Relaxed structures from a DFT study of CH2C adsorbed on W(110)

They can include metastable forms and reference structures, such as a clean host or a free molecule. Learned potentials proposed many of the starting structures, and made any amorphous part.

A slab (C2H2W64), relaxed in rev-vdW-DF2 with the first 32 atoms held:
68
Lattice="10.9878 0 0 -3.6626 10.3594 0 0 0 22.5" pbc="T T F"
W 0 0 6
W 2.747 0 6
W 5.494 0 6
W 8.241 0 6
W -0.916 2.59 6
W 1.831 2.59 6
W 4.578 2.59 6
W 7.325 2.59 6
W -1.831 5.18 6
W 0.916 5.18 6
W 3.663 5.18 6
W 6.41 5.18 6
W -2.747 7.769 6
W 0 7.769 6
W 2.747 7.769 6
W 5.494 7.769 6
W 0.916 1.295 8.243
W 3.663 1.295 8.243
W 6.41 1.295 8.243
W 9.156 1.295 8.243
W 0 3.885 8.243
W 2.747 3.885 8.243
W 5.494 3.885 8.243
W 8.241 3.885 8.243
W -0.916 6.475 8.243
W 1.831 6.475 8.243
W 4.578 6.475 8.243
W 7.325 6.475 8.243
W -1.831 9.064 8.243
W 0.916 9.064 8.243
W 3.663 9.064 8.243
W 6.41 9.064 8.243
W 5.479 0.012 10.502
W 8.229 0.009 10.493
W 10.979 0.002 10.489
W -0.911 2.59 10.489
W 1.847 2.579 10.502
W 4.582 2.596 10.47
W 7.32 2.6 10.5
W -1.822 5.176 10.49
W 0.928 5.171 10.493
W 3.674 5.178 10.5
W 6.429 5.207 10.455
W -2.747 7.77 10.492
W 0.005 7.762 10.49
W 2.745 7.773 10.489
W 5.487 7.777 10.49
W -0.934 10.333 10.457
W 7.315 6.46 12.64
W -1.837 9.056 12.635
W 0.907 1.294 12.656
W 3.631 1.25 12.718
W 6.414 1.311 12.692
W 9.144 1.301 12.658
W 0.031 3.881 12.658
W 2.761 3.893 12.693
W 5.498 3.891 12.715
W 8.249 3.882 12.656
W -0.913 6.463 12.654
W 1.842 6.464 12.658
W 4.572 6.482 12.656
W 0.918 9.056 12.657
W 3.649 9.092 12.658
W 6.398 9.063 12.654
C 4.629 2.671 14.053
C 4.009 1.782 14.961
H 4.614 1.048 15.505
H 3.111 2.097 15.504

A slab (C2H2W64), relaxed in rev-vdW-DF2 with the first 32 atoms held:
68
Lattice="10.9878 0 0 -3.6626 10.3594 0 0 0 22.5" pbc="T T F"
W 0 0 6
W 2.747 0 6
W 5.494 0 6
W 8.241 0 6
W -0.916 2.59 6
W 1.831 2.59 6
W 4.578 2.59 6
W 7.325 2.59 6
W -1.831 5.18 6
W 0.916 5.18 6
W 3.663 5.18 6
W 6.41 5.18 6
W -2.747 7.769 6
W 0 7.769 6
W 2.747 7.769 6
W 5.494 7.769 6
W 0.916 1.295 8.243
W 3.663 1.295 8.243
W 6.41 1.295 8.243
W 9.156 1.295 8.243
W 0 3.885 8.243
W 2.747 3.885 8.243
W 5.494 3.885 8.243
W 8.241 3.885 8.243
W -0.916 6.475 8.243
W 1.831 6.475 8.243
W 4.578 6.475 8.243
W 7.325 6.475 8.243
W -1.831 9.064 8.243
W 0.916 9.064 8.243
W 3.663 9.064 8.243
W 6.41 9.064 8.243
W 5.497 0.004 10.493
W 8.266 0.021 10.463
W -0.914 2.592 10.493
W 1.837 2.582 10.489
W 4.579 2.592 10.484
W 7.323 2.598 10.488
W 0.901 5.157 10.454
W 3.654 5.183 10.503
W 6.397 5.193 10.496
W 9.149 5.182 10.488
W -2.747 7.77 10.489
W 0.009 7.763 10.502
W 2.746 7.773 10.488
W 5.487 7.776 10.499
W -3.655 10.357 10.491
W -0.903 10.352 10.495
W 6.398 1.321 12.645
W 9.17 1.296 12.646
W 0.005 3.888 12.636
W -0.92 6.471 12.641
W 3.699 9.132 12.644
W 0.918 1.289 12.66
W 3.674 1.288 12.664
W 2.752 3.848 12.654
W 5.481 3.891 12.661
W 8.241 3.884 12.652
W 1.831 6.446 12.671
W 4.593 6.431 12.737
W 7.306 6.484 12.662
W -1.806 9.058 12.659
W 6.416 9.071 12.658
W 0.919 9.063 12.77
C 2.365 8.148 13.974
C 2.93 6.966 14.586
H 4.048 6.965 14.793
H 2.441 6.426 15.411

A slab (C2H2W64), relaxed in rev-vdW-DF2 with the first 32 atoms held:
68
Lattice="10.9878 0 0 -3.6626 10.3594 0 0 0 22.5" pbc="T T F"
W 0 0 6
W 2.747 0 6
W 5.494 0 6
W 8.241 0 6
W -0.916 2.59 6
W 1.831 2.59 6
W 4.578 2.59 6
W 7.325 2.59 6
W -1.831 5.18 6
W 0.916 5.18 6
W 3.663 5.18 6
W 6.41 5.18 6
W -2.747 7.769 6
W 0 7.769 6
W 2.747 7.769 6
W 5.494 7.769 6
W 0.916 1.295 8.243
W 3.663 1.295 8.243
W 6.41 1.295 8.243
W 9.156 1.295 8.243
W 0 3.885 8.243
W 2.747 3.885 8.243
W 5.494 3.885 8.243
W 8.241 3.885 8.243
W -0.916 6.475 8.243
W 1.831 6.475 8.243
W 4.578 6.475 8.243
W 7.325 6.475 8.243
W -1.831 9.064 8.243
W 0.916 9.064 8.243
W 3.663 9.064 8.243
W 6.41 9.064 8.243
W 2.735 0.005 10.498
W 5.487 0.006 10.49
W 8.236 0 10.488
W -0.901 2.581 10.498
W 1.829 2.599 10.485
W 4.57 2.599 10.499
W 7.328 2.59 10.487
W -1.821 5.175 10.492
W 0.927 5.184 10.495
W 3.684 5.2 10.461
W 6.416 5.177 10.489
W -2.742 7.764 10.489
W -0.001 7.772 10.486
W 2.745 7.775 10.491
W 5.495 7.77 10.492
W 7.314 10.337 10.46
W 9.158 1.294 12.642
W 1.821 6.483 12.649
W 4.575 6.458 12.643
W 6.416 9.061 12.637
W 0.911 1.263 12.717
W 3.704 1.274 12.669
W 6.408 1.302 12.655
W -0.001 3.897 12.722
W 2.758 3.887 12.708
W 5.491 3.883 12.662
W 8.263 3.881 12.657
W -0.913 6.477 12.658
W 7.328 6.463 12.656
W -1.824 9.058 12.665
W 0.909 9.074 12.657
W 3.665 9.059 12.652
C 1.475 2.94 14.034
C 1.336 1.876 14.957
H 2.217 1.456 15.458
H 0.402 1.744 15.516

A slab (C2H2W64), relaxed in rev-vdW-DF2 with the first 32 atoms held:
68
Lattice="10.9878 0 0 -3.6626 10.3594 0 0 0 22.5" pbc="T T F"
W 0 0 6
W 2.747 0 6
W 5.494 0 6
W 8.241 0 6
W -0.916 2.59 6
W 1.831 2.59 6
W 4.578 2.59 6
W 7.325 2.59 6
W -1.831 5.18 6
W 0.916 5.18 6
W 3.663 5.18 6
W 6.41 5.18 6
W -2.747 7.769 6
W 0 7.769 6
W 2.747 7.769 6
W 5.494 7.769 6
W 0.916 1.295 8.243
W 3.663 1.295 8.243
W 6.41 1.295 8.243
W 9.156 1.295 8.243
W 0 3.885 8.243
W 2.747 3.885 8.243
W 5.494 3.885 8.243
W 8.241 3.885 8.243
W -0.916 6.475 8.243
W 1.831 6.475 8.243
W 4.578 6.475 8.243
W 7.325 6.475 8.243
W -1.831 9.064 8.243
W 0.916 9.064 8.243
W 3.663 9.064 8.243
W 6.41 9.064 8.243
W 2.762 0.023 10.454
W 1.825 2.598 10.489
W 4.577 2.588 10.493
W 7.327 2.582 10.489
W 10.071 2.588 10.484
W 0.903 5.187 10.495
W 3.655 5.182 10.491
W 6.384 5.159 10.463
W 9.153 5.175 10.494
W -2.746 7.766 10.488
W -0.009 7.776 10.502
W 2.747 7.769 10.489
W 5.5 7.763 10.499
W 4.591 10.347 10.496
W -3.654 10.356 10.503
W 1.838 10.357 10.488
W 3.657 1.292 12.637
W 5.48 3.884 12.646
W 8.252 3.858 12.646
W 7.288 6.407 12.644
W 0.92 9.068 12.641
W 0.911 1.332 12.654
W 6.409 1.296 12.653
W 9.169 1.289 12.661
W -0.011 3.892 12.665
W 2.745 3.891 12.66
W 1.806 6.481 12.659
W 4.572 6.468 12.659
W -1.83 9.094 12.671
W 3.682 9.055 12.662
W 6.394 9.109 12.736
W -0.92 6.476 12.771
C -2.364 7.392 13.975
C -2.931 8.574 14.583
H 6.939 8.571 14.792
H -2.443 9.116 15.407
